Relaxed structures from a DFT study of SiH(NMe2)3 adsorbed on bare Ni(111)

They can include metastable forms and reference structures, such as a clean host or a free molecule. Learned potentials proposed many of the starting structures, and made any amorphous part.

A slab (C6H19N3Ni64Si, net moment 49.1 μB), relaxed in r2SCAN+rVV10 with the first 32 atoms held:
93
Lattice="9.8011 0 0 -4.9006 8.488 0 0 0 27" pbc="T T F"
Ni 0 1.415 5
Ni 2.45 1.415 5
Ni 4.901 1.415 5
Ni 7.351 1.415 5
Ni -1.225 3.537 5
Ni 1.225 3.537 5
Ni 3.675 3.537 5
Ni 6.126 3.537 5
Ni -2.45 5.659 5
Ni 0 5.659 5
Ni 2.45 5.659 5
Ni 4.901 5.659 5
Ni -3.675 7.781 5
Ni -1.225 7.781 5
Ni 1.225 7.781 5
Ni 3.675 7.781 5
Ni 1.225 0.707 7.001
Ni 3.675 0.707 7.001
Ni 6.126 0.707 7.001
Ni 8.576 0.707 7.001
Ni 0 2.829 7.001
Ni 2.45 2.829 7.001
Ni 4.901 2.829 7.001
Ni 7.351 2.829 7.001
Ni -1.225 4.951 7.001
Ni 1.225 4.951 7.001
Ni 3.675 4.951 7.001
Ni 6.126 4.951 7.001
Ni -2.45 7.073 7.001
Ni 0 7.073 7.001
Ni 2.45 7.073 7.001
Ni 4.901 7.073 7.001
Ni 0.008 0.012 8.994
Ni -1.211 2.126 9.019
Ni 1.222 2.123 9.036
Ni 3.681 2.115 8.978
Ni 6.153 2.111 8.983
Ni -2.419 4.228 9.012
Ni 2.448 4.228 9.007
Ni 4.917 4.239 8.974
Ni -1.209 6.35 8.975
Ni -3.663 6.364 8.979
Ni 1.237 6.351 8.974
Ni 3.689 6.369 8.979
Ni -2.447 8.487 8.983
Ni 0.014 8.479 8.977
Ni 2.471 8.485 8.975
Ni 0.014 4.213 9.062
Ni 4.916 1.39 10.947
Ni 3.736 3.529 10.938
Ni 6.127 3.529 10.948
Ni 0.024 5.68 10.945
Ni 2.483 5.667 10.943
Ni 2.491 1.372 10.963
Ni 7.337 1.377 10.966
Ni 4.928 5.646 10.956
Ni -2.442 5.672 10.955
Ni 3.697 7.743 10.971
Ni -3.64 7.761 10.963
Ni -1.202 7.772 10.965
Ni 1.226 7.763 10.958
Ni 0.025 1.415 11.098
Ni 1.32 3.545 11.173
Ni -1.25 3.561 11.178
H 8.587 0.654 11.892
Si 0.104 2.502 13.043
H 2.651 1.688 13.349
N -1.382 3.522 13.279
N 1.585 3.536 13.261
H -4.519 8.092 13.343
H 7.276 1.732 13.445
H 3.655 3.146 13.437
H -0.769 5.554 13.366
H 1.079 5.593 13.424
H 6.343 3.241 13.493
H -2.465 5.265 13.692
C 2.7 2.705 13.752
C 7.276 2.76 13.812
H 2.75 5.2 13.762
C -1.455 4.869 13.857
C 1.72 4.853 13.896
N 0.09 1.401 14.38
C -4.516 8.477 14.366
H 2.68 2.646 14.849
H -3.529 8.261 14.807
H 7.308 2.74 14.909
H -1.259 4.859 14.938
H 4.533 7.915 14.938
H 1.504 4.805 14.972
C 0.042 1.94 15.723
H -0.141 3.017 15.707
H -0.763 1.474 16.309
H 0.983 1.77 16.267

A slab (C6H19N3Ni64Si, net moment 50.2 μB), relaxed in r2SCAN+rVV10 with the first 32 atoms held:
93
Lattice="9.8011 0 0 -4.9006 8.488 0 0 0 27" pbc="T T F"
Ni 0 1.415 5
Ni 2.45 1.415 5
Ni 4.901 1.415 5
Ni 7.351 1.415 5
Ni -1.225 3.537 5
Ni 1.225 3.537 5
Ni 3.675 3.537 5
Ni 6.126 3.537 5
Ni -2.45 5.659 5
Ni 0 5.659 5
Ni 2.45 5.659 5
Ni 4.901 5.659 5
Ni -3.675 7.781 5
Ni -1.225 7.781 5
Ni 1.225 7.781 5
Ni 3.675 7.781 5
Ni 1.225 0.707 7.001
Ni 3.675 0.707 7.001
Ni 6.126 0.707 7.001
Ni 8.576 0.707 7.001
Ni 0 2.829 7.001
Ni 2.45 2.829 7.001
Ni 4.901 2.829 7.001
Ni 7.351 2.829 7.001
Ni -1.225 4.951 7.001
Ni 1.225 4.951 7.001
Ni 3.675 4.951 7.001
Ni 6.126 4.951 7.001
Ni -2.45 7.073 7.001
Ni 0 7.073 7.001
Ni 2.45 7.073 7.001
Ni 4.901 7.073 7.001
Ni -1.214 2.114 8.989
Ni 1.238 2.112 8.988
Ni 3.688 2.113 8.985
Ni 6.138 2.114 8.991
Ni -2.438 4.236 8.991
Ni 0.013 4.237 8.991
Ni 2.462 4.24 8.999
Ni 4.912 4.236 8.989
Ni -3.662 6.36 8.996
Ni -1.213 6.36 8.988
Ni 1.239 6.358 8.997
Ni 3.686 6.357 9
Ni -4.886 8.479 8.994
Ni -2.439 8.479 8.995
Ni 0.013 8.48 8.988
Ni 2.462 8.48 8.989
Ni 0.017 1.409 10.974
Ni 2.471 1.408 10.972
Ni 4.92 1.4 10.975
Ni 7.372 1.403 10.979
Ni -1.204 3.522 10.98
Ni 1.239 3.517 10.971
Ni 3.697 3.516 10.967
Ni 6.149 3.523 10.974
Ni -2.423 5.641 10.976
Ni 0.013 5.644 10.971
Ni 2.47 5.648 11.016
Ni 4.926 5.641 10.974
Ni -3.654 7.769 11
Ni -1.199 7.768 10.974
Ni 1.242 7.777 10.976
Ni 3.691 7.776 10.967
H 2.394 5.896 12.964
H -3.425 7.661 13.035
H 5.796 3.792 13.522
H 4.515 2.584 13.708
H -1.996 5.778 13.676
H 2.731 4.36 13.822
H 4.793 7.865 13.826
C 2.354 5.373 13.968
C -3.972 7.578 14.007
C 5.324 3.115 14.24
H 1.286 5.329 14.219
H 2.528 8.046 14.409
H 6.068 2.36 14.534
N 5.929 6.235 14.511
C -2.492 5.81 14.661
H -3.496 8.326 14.662
N 3.109 6.082 14.951
H -2.441 4.812 15.098
H -1.916 6.5 15.295
C 2.56 7.38 15.286
N 4.835 3.848 15.385
Si 4.666 5.545 15.464
H 1.534 7.283 15.661
H 3.271 2.523 15.921
H 3.164 7.861 16.058
C 4.158 3.008 16.353
H 4.826 2.217 16.715
H 4.745 5.955 16.895
H 3.836 3.599 17.212

A slab (C6H19N3Ni64Si, net moment 49.1 μB), relaxed in r2SCAN+rVV10 with the first 32 atoms held:
93
Lattice="9.8011 0 0 -4.9006 8.488 0 0 0 27" pbc="T T F"
Ni 0 1.415 5
Ni 2.45 1.415 5
Ni 4.901 1.415 5
Ni 7.351 1.415 5
Ni -1.225 3.537 5
Ni 1.225 3.537 5
Ni 3.675 3.537 5
Ni 6.126 3.537 5
Ni -2.45 5.659 5
Ni 0 5.659 5
Ni 2.45 5.659 5
Ni 4.901 5.659 5
Ni -3.675 7.781 5
Ni -1.225 7.781 5
Ni 1.225 7.781 5
Ni 3.675 7.781 5
Ni 1.225 0.707 7.001
Ni 3.675 0.707 7.001
Ni 6.126 0.707 7.001
Ni 8.576 0.707 7.001
Ni 0 2.829 7.001
Ni 2.45 2.829 7.001
Ni 4.901 2.829 7.001
Ni 7.351 2.829 7.001
Ni -1.225 4.951 7.001
Ni 1.225 4.951 7.001
Ni 3.675 4.951 7.001
Ni 6.126 4.951 7.001
Ni -2.45 7.073 7.001
Ni 0 7.073 7.001
Ni 2.45 7.073 7.001
Ni 4.901 7.073 7.001
Ni -1.21 2.125 8.979
Ni 1.238 2.12 8.98
Ni 3.692 2.106 8.975
Ni 6.138 2.107 8.974
Ni -2.429 4.241 8.975
Ni 2.454 4.243 8.983
Ni 4.915 4.235 8.977
Ni 0.009 4.256 8.994
Ni -3.647 6.355 8.983
Ni -1.21 6.37 9.019
Ni 1.222 6.368 9.036
Ni 3.682 6.359 8.978
Ni -4.884 8.483 8.974
Ni -2.418 8.472 9.012
Ni 2.449 8.473 9.007
Ni 0.014 8.458 9.062
Ni 4.925 1.437 10.945
Ni 7.385 1.424 10.942
Ni 4.917 5.634 10.947
Ni -3.673 7.773 10.948
Ni 3.738 7.773 10.938
Ni 0.029 1.403 10.956
Ni 2.46 1.428 10.956
Ni -1.202 3.5 10.971
Ni 1.262 3.517 10.963
Ni 3.7 3.528 10.966
Ni 6.128 3.52 10.958
Ni -2.463 5.621 10.967
Ni 2.492 5.616 10.963
Ni 0.028 5.66 11.098
Ni -1.249 7.804 11.179
Ni 1.322 7.791 11.171
H -1.209 4.898 11.892
Si 0.115 6.748 13.043
H 0.407 3.852 13.34
N -1.377 7.759 13.281
N 1.59 7.791 13.259
H 4.12 1.308 13.368
H 5.968 1.356 13.418
H -2.508 5.961 13.446
H 2.668 5.952 13.351
H 3.663 7.416 13.432
H -3.451 7.463 13.505
H 2.428 1.005 13.697
H 7.644 0.979 13.75
C -2.513 6.987 13.817
C 2.712 6.97 13.75
C 3.44 0.617 13.86
C 6.617 0.623 13.889
C 0.413 4.236 14.363
N 0.113 5.647 14.379
H 1.403 4.023 14.8
H 2.695 6.915 14.847
H 3.639 0.608 14.941
H -0.335 3.67 14.937
H -2.476 6.963 14.914
H 6.407 0.576 14.967
C 0.071 6.185 15.723
H -0.117 7.261 15.708
H -0.727 5.714 16.314
H 1.017 6.019 16.261

A slab (C6H19N3Ni64Si, net moment 49.5 μB), relaxed in r2SCAN+rVV10 with the first 32 atoms held:
93
Lattice="9.8011 0 0 -4.9006 8.488 0 0 0 27" pbc="T T F"
Ni 0 1.415 5
Ni 2.45 1.415 5
Ni 4.901 1.415 5
Ni 7.351 1.415 5
Ni -1.225 3.537 5
Ni 1.225 3.537 5
Ni 3.675 3.537 5
Ni 6.126 3.537 5
Ni -2.45 5.659 5
Ni 0 5.659 5
Ni 2.45 5.659 5
Ni 4.901 5.659 5
Ni -3.675 7.781 5
Ni -1.225 7.781 5
Ni 1.225 7.781 5
Ni 3.675 7.781 5
Ni 1.225 0.707 7.001
Ni 3.675 0.707 7.001
Ni 6.126 0.707 7.001
Ni 8.576 0.707 7.001
Ni 0 2.829 7.001
Ni 2.45 2.829 7.001
Ni 4.901 2.829 7.001
Ni 7.351 2.829 7.001
Ni -1.225 4.951 7.001
Ni 1.225 4.951 7.001
Ni 3.675 4.951 7.001
Ni 6.126 4.951 7.001
Ni -2.45 7.073 7.001
Ni 0 7.073 7.001
Ni 2.45 7.073 7.001
Ni 4.901 7.073 7.001
Ni -1.216 2.111 8.969
Ni 1.238 2.11 8.974
Ni 3.692 2.113 8.968
Ni 6.139 2.122 8.967
Ni 0.009 4.239 8.975
Ni 2.467 4.238 8.974
Ni -2.443 4.26 9.012
Ni 4.923 4.262 9.015
Ni -1.238 6.351 9.016
Ni 1.236 6.363 8.969
Ni 3.711 6.352 9.009
Ni -4.87 8.462 9.013
Ni -2.454 8.461 9.011
Ni 0.005 8.477 8.967
Ni 2.469 8.476 8.968
Ni -3.662 6.358 9.139
Ni 0.015 1.425 10.944
Ni 2.479 1.434 10.934
Ni 4.928 1.4 10.946
Ni 7.368 1.398 10.946
Ni -1.18 3.502 10.935
Ni 3.679 3.506 10.944
Ni 6.143 3.492 10.93
Ni 0.046 5.639 10.945
Ni 2.442 5.637 10.935
Ni -1.174 7.78 10.93
Ni 1.246 7.774 10.946
Ni 3.673 7.787 10.931
Ni 1.247 3.524 10.965
Ni -2.391 5.618 11.211
Ni 4.879 5.627 11.207
Ni -3.648 7.815 11.207
H 6.762 3.444 13.226
H 3.322 7.277 13.223
H -1.442 8.337 13.215
N -2.198 5.404 13.334
N 4.6 5.568 13.329
N -3.559 8.086 13.329
H 5.017 3.469 13.446
H 9.116 0.285 13.457
H -0.59 6.817 13.459
H 2.553 1.293 13.565
H -1.335 3.508 13.575
H 2.526 5.769 13.573
H 0.544 1.49 13.722
H 3.359 3.931 13.717
H -0.16 5.15 13.726
Si -3.653 6.353 13.737
C 2.61 0.222 13.781
C -2.291 3.995 13.79
C 3.426 6.354 13.787
C 0.278 0.45 13.925
C 4.394 4.219 13.919
C -0.928 5.901 13.928
H 2.767 0.08 14.861
H 7.308 3.933 14.869
H 3.475 6.559 14.866
H 0.211 0.302 15.011
H 4.559 4.229 15.006
H -1.023 6.035 15.014
H -3.656 6.354 15.246

A slab (C6H19N3Ni64Si, net moment 39.3 μB), relaxed in rev-vdW-DF2 with the first 32 atoms held:
93
Lattice="9.8913 0 0 -4.9457 8.5661 0 0 0 27.2484" pbc="T T F"
Ni 0 1.428 5.046
Ni 2.472 1.428 5.046
Ni 4.946 1.428 5.046
Ni 7.419 1.428 5.046
Ni -1.236 3.57 5.046
Ni 1.236 3.57 5.046
Ni 3.709 3.57 5.046
Ni 6.182 3.57 5.046
Ni -2.473 5.711 5.046
Ni 0 5.711 5.046
Ni 2.473 5.711 5.046
Ni 4.946 5.711 5.046
Ni -3.709 7.853 5.046
Ni -1.236 7.853 5.046
Ni 1.236 7.853 5.046
Ni 3.709 7.853 5.046
Ni 1.236 0.714 7.065
Ni 3.709 0.714 7.065
Ni 6.182 0.714 7.065
Ni 8.655 0.714 7.065
Ni 0 2.855 7.065
Ni 2.472 2.855 7.065
Ni 4.946 2.855 7.065
Ni 7.419 2.855 7.065
Ni -1.236 4.997 7.065
Ni 1.236 4.997 7.065
Ni 3.709 4.997 7.065
Ni 6.182 4.997 7.065
Ni -2.473 7.138 7.065
Ni 0 7.138 7.065
Ni 2.473 7.138 7.065
Ni 4.946 7.138 7.065
Ni 2.477 0.008 9.094
Ni -1.23 2.14 9.075
Ni 1.251 2.134 9.095
Ni 3.706 2.133 9.092
Ni 6.184 2.14 9.075
Ni -2.468 4.281 9.076
Ni 0.005 4.277 9.075
Ni 2.477 4.281 9.074
Ni 4.95 4.279 9.075
Ni -3.702 6.424 9.076
Ni -1.233 6.423 9.075
Ni 1.24 6.422 9.079
Ni 3.714 6.422 9.079
Ni -4.941 8.564 9.075
Ni 0.005 8.563 9.074
Ni 2.478 8.564 9.079
Ni -0.008 1.421 11.062
Ni 4.965 1.421 11.067
Ni 7.42 1.425 11.074
Ni -1.234 3.57 11.075
Ni 1.237 3.582 11.067
Ni 3.715 3.581 11.06
Ni 6.19 3.567 11.075
Ni -2.47 5.707 11.076
Ni 0.007 5.707 11.074
Ni 2.477 5.713 11.08
Ni 4.951 5.712 11.074
Ni -3.714 7.841 11.068
Ni -1.221 7.84 11.062
Ni 1.245 7.848 11.081
Ni 3.71 7.848 11.081
Ni 2.479 1.427 11.186
H 2.564 1.427 12.818
H -0.451 2.916 13.617
H 5.331 3.254 13.639
H 3.67 3.888 13.736
H -2.242 6.683 13.659
H -0.149 1.168 13.768
H -0.867 7.811 13.757
C -0.135 2.12 14.324
C 4.469 3.405 14.323
C -1.687 7.361 14.341
Si 2.532 1.447 14.414
H 1.109 4.513 14.798
H 5.888 1.138 14.898
N 4.016 2.149 14.898
N 1.181 2.388 14.879
H 5.527 7.262 14.911
N -2.554 8.382 14.906
H -0.897 2.057 15.125
H 4.785 4.112 15.114
H -1.234 6.741 15.139
C 1.278 3.69 15.521
C 5.069 1.421 15.589
C -3.71 7.835 15.599
H 2.267 3.818 15.98
H 0.648 0.074 16.058
H 4.666 0.512 16.053
H 0.515 3.776 16.315
H 5.504 2.052 16.386
H -3.381 7.148 16.4

A slab (C6H19N3Ni64Si, net moment 39.5 μB), relaxed in vdW-DF2 with the first 32 atoms held:
93
Lattice="10.2343 0 0 -5.1172 8.8632 0 0 0 28.1934" pbc="T T F"
Ni 0 1.478 5.221
Ni 2.558 1.478 5.221
Ni 5.118 1.478 5.221
Ni 7.676 1.478 5.221
Ni -1.279 3.693 5.221
Ni 1.279 3.693 5.221
Ni 3.837 3.693 5.221
Ni 6.397 3.693 5.221
Ni -2.558 5.909 5.221
Ni 0 5.909 5.221
Ni 2.558 5.909 5.221
Ni 5.118 5.909 5.221
Ni -3.837 8.125 5.221
Ni -1.279 8.125 5.221
Ni 1.279 8.125 5.221
Ni 3.837 8.125 5.221
Ni 1.279 0.738 7.31
Ni 3.837 0.738 7.31
Ni 6.397 0.738 7.31
Ni 8.955 0.738 7.31
Ni 0 2.954 7.31
Ni 2.558 2.954 7.31
Ni 5.118 2.954 7.31
Ni 7.676 2.954 7.31
Ni -1.279 5.17 7.31
Ni 1.279 5.17 7.31
Ni 3.837 5.17 7.31
Ni 6.397 5.17 7.31
Ni -2.558 7.386 7.31
Ni 0 7.386 7.31
Ni 2.558 7.386 7.31
Ni 5.118 7.386 7.31
Ni 0 0 9.386
Ni 2.558 0.016 9.418
Ni 5.117 0 9.386
Ni 7.676 0 9.392
Ni -1.277 2.217 9.386
Ni 1.294 2.209 9.419
Ni 3.825 2.207 9.417
Ni 6.394 2.217 9.387
Ni -2.558 4.432 9.388
Ni 0.001 4.428 9.387
Ni 2.558 4.432 9.385
Ni 5.118 4.43 9.386
Ni -3.834 6.65 9.388
Ni -1.281 6.648 9.386
Ni 1.279 6.648 9.392
Ni 3.838 6.647 9.392
Ni -0.019 1.473 11.439
Ni 5.134 1.475 11.447
Ni 1.271 3.713 11.448
Ni 3.838 3.712 11.436
Ni -3.851 8.114 11.448
Ni -1.268 8.115 11.439
Ni 7.671 1.479 11.459
Ni -1.283 3.697 11.458
Ni 6.397 3.695 11.457
Ni -2.562 5.908 11.458
Ni -0.001 5.909 11.458
Ni 2.556 5.916 11.463
Ni 5.116 5.914 11.459
Ni 1.282 8.124 11.464
Ni 3.831 8.124 11.464
Ni 2.558 1.48 11.63
H 2.577 1.486 13.394
H -0.129 1.196 14.31
H -0.512 2.923 14.291
H 5.366 3.463 14.283
H 3.68 3.998 14.293
H -2.242 6.968 14.307
H -0.932 8.158 14.299
C -0.143 2.102 14.921
C 4.469 3.56 14.909
C -1.702 7.699 14.925
Si 2.582 1.5 14.964
N 4.05 2.258 15.456
N 1.195 2.396 15.46
N -2.613 8.718 15.473
H 5.984 1.362 15.581
H 1.002 4.519 15.574
H 5.881 7.493 15.631
H -0.865 1.948 15.736
H 4.696 4.267 15.72
H -1.198 7.152 15.734
C 5.119 1.593 16.219
C 1.239 3.658 16.216
C -3.714 8.135 16.255
H 0.79 0.058 16.693
H 4.752 0.668 16.66
H 2.226 3.806 16.651
H 5.465 2.247 17.03
H 0.504 3.634 17.031
H -3.313 7.518 17.069

A slab (C6H19N3Ni64Si, net moment 38.3 μB), relaxed in rev-vdW-DF2 with the first 32 atoms held:
93
Lattice="9.8913 0 0 -4.9457 8.5661 0 0 0 27.2484" pbc="T T F"
Ni 0 1.428 5.046
Ni 2.472 1.428 5.046
Ni 4.946 1.428 5.046
Ni 7.419 1.428 5.046
Ni -1.236 3.57 5.046
Ni 1.236 3.57 5.046
Ni 3.709 3.57 5.046
Ni 6.182 3.57 5.046
Ni -2.473 5.711 5.046
Ni 0 5.711 5.046
Ni 2.473 5.711 5.046
Ni 4.946 5.711 5.046
Ni -3.709 7.853 5.046
Ni -1.236 7.853 5.046
Ni 1.236 7.853 5.046
Ni 3.709 7.853 5.046
Ni 1.236 0.714 7.065
Ni 3.709 0.714 7.065
Ni 6.182 0.714 7.065
Ni 8.655 0.714 7.065
Ni 0 2.855 7.065
Ni 2.472 2.855 7.065
Ni 4.946 2.855 7.065
Ni 7.419 2.855 7.065
Ni -1.236 4.997 7.065
Ni 1.236 4.997 7.065
Ni 3.709 4.997 7.065
Ni 6.182 4.997 7.065
Ni -2.473 7.138 7.065
Ni 0 7.138 7.065
Ni 2.473 7.138 7.065
Ni 4.946 7.138 7.065
Ni 0.008 0.001 9.056
Ni -1.227 2.144 9.064
Ni 1.241 2.143 9.064
Ni 3.717 2.133 9.061
Ni 6.187 2.132 9.058
Ni -2.463 4.28 9.062
Ni 0.007 4.301 9.083
Ni 2.475 4.283 9.064
Ni 4.952 4.277 9.065
Ni -3.697 6.42 9.066
Ni -1.226 6.436 9.111
Ni 1.231 6.434 9.126
Ni 3.709 6.421 9.062
Ni -2.445 8.553 9.098
Ni 2.46 8.553 9.091
Ni 0.007 8.535 9.163
Ni 2.468 1.449 11.048
Ni 7.439 1.444 11.037
Ni 4.954 1.459 11.046
Ni 4.95 5.697 11.05
Ni -3.723 7.851 11.04
Ni 3.756 7.853 11.034
Ni 0.012 1.428 11.061
Ni -1.229 3.54 11.075
Ni 1.256 3.56 11.06
Ni 3.718 3.569 11.067
Ni 6.175 3.559 11.062
Ni -2.499 5.683 11.064
Ni 2.497 5.679 11.058
Ni 0.017 5.724 11.207
Ni -1.285 7.887 11.292
Ni 1.325 7.873 11.293
H -1.234 4.947 11.984
Si 0.103 6.825 13.154
H 0.408 3.922 13.439
N -1.413 7.825 13.391
N 1.582 7.885 13.374
H 4.113 1.311 13.506
H 5.967 1.375 13.516
H 2.686 6.05 13.484
H -2.519 5.996 13.553
H -3.492 7.491 13.624
H 3.669 7.537 13.555
H 2.413 0.984 13.842
H 7.661 1.026 13.857
C -2.538 7.028 13.931
C 2.717 7.078 13.879
C 3.437 0.603 13.994
C 6.633 0.651 13.996
C 0.373 4.294 14.475
N 0.125 5.72 14.5
H -0.426 3.741 15.008
H 1.34 4.041 14.959
H -2.492 7.001 15.037
H 2.696 7.037 14.985
H 3.643 0.572 15.082
H 6.419 0.603 15.082
C 0.085 6.255 15.848
H -0.067 7.345 15.84
H -0.74 5.805 16.435
H 1.027 6.052 16.399

A slab (C6H19N3Ni64Si, net moment 38.7 μB), relaxed in vdW-DF2 with the first 32 atoms held:
93
Lattice="10.2343 0 0 -5.1172 8.8632 0 0 0 28.1934" pbc="T T F"
Ni 0 1.478 5.221
Ni 2.558 1.478 5.221
Ni 5.118 1.478 5.221
Ni 7.676 1.478 5.221
Ni -1.279 3.693 5.221
Ni 1.279 3.693 5.221
Ni 3.837 3.693 5.221
Ni 6.397 3.693 5.221
Ni -2.558 5.909 5.221
Ni 0 5.909 5.221
Ni 2.558 5.909 5.221
Ni 5.118 5.909 5.221
Ni -3.837 8.125 5.221
Ni -1.279 8.125 5.221
Ni 1.279 8.125 5.221
Ni 3.837 8.125 5.221
Ni 1.279 0.738 7.31
Ni 3.837 0.738 7.31
Ni 6.397 0.738 7.31
Ni 8.955 0.738 7.31
Ni 0 2.954 7.31
Ni 2.558 2.954 7.31
Ni 5.118 2.954 7.31
Ni 7.676 2.954 7.31
Ni -1.279 5.17 7.31
Ni 1.279 5.17 7.31
Ni 3.837 5.17 7.31
Ni 6.397 5.17 7.31
Ni -2.558 7.386 7.31
Ni 0 7.386 7.31
Ni 2.558 7.386 7.31
Ni 5.118 7.386 7.31
Ni 0.005 0.005 9.361
Ni -1.273 2.224 9.376
Ni 1.279 2.221 9.373
Ni 3.842 2.205 9.372
Ni 6.397 2.204 9.368
Ni -2.55 4.429 9.37
Ni 2.555 4.433 9.372
Ni 5.119 4.427 9.375
Ni 0.004 4.464 9.413
Ni -3.827 6.645 9.375
Ni 3.831 6.646 9.37
Ni -1.267 6.659 9.437
Ni -2.527 8.848 9.421
Ni 2.534 8.848 9.412
Ni 1.262 6.659 9.458
Ni 0.003 8.826 9.498
Ni 0.006 1.482 11.439
Ni 2.544 1.505 11.429
Ni 5.118 1.512 11.426
Ni 7.691 1.497 11.414
Ni 1.298 3.687 11.439
Ni 3.84 3.693 11.449
Ni 6.375 3.679 11.439
Ni -2.603 5.879 11.433
Ni 2.581 5.871 11.427
Ni 5.113 5.897 11.427
Ni -3.863 8.127 11.415
Ni 3.885 8.129 11.404
Ni -1.279 3.663 11.46
Ni 0.023 5.953 11.705
Ni 1.379 8.145 11.724
Ni -1.351 8.172 11.722
H -1.309 5.113 12.333
Si 0.117 7.011 13.735
N -1.422 8.02 13.94
N 1.599 8.093 13.94
H 0.313 4.085 14.009
H 2.776 6.294 14.035
H 4.235 1.226 14.097
H 6.12 1.281 14.104
H -2.544 6.187 14.078
H 3.701 7.799 14.131
H -3.507 7.668 14.194
C 2.776 7.305 14.441
H 2.565 0.862 14.478
H 7.807 0.967 14.455
C -2.562 7.199 14.478
C 3.592 0.504 14.585
C 6.792 0.578 14.58
C 0.294 4.438 15.039
N 0.145 5.896 15.089
H 1.229 4.117 15.526
H 2.754 7.245 15.537
H -0.54 3.939 15.556
H -2.506 7.144 15.573
H 3.833 0.455 15.656
H 6.57 0.522 15.655
C 0.138 6.405 16.468
H 0.045 7.493 16.487
H -0.703 5.987 17.041
H 1.063 6.139 17
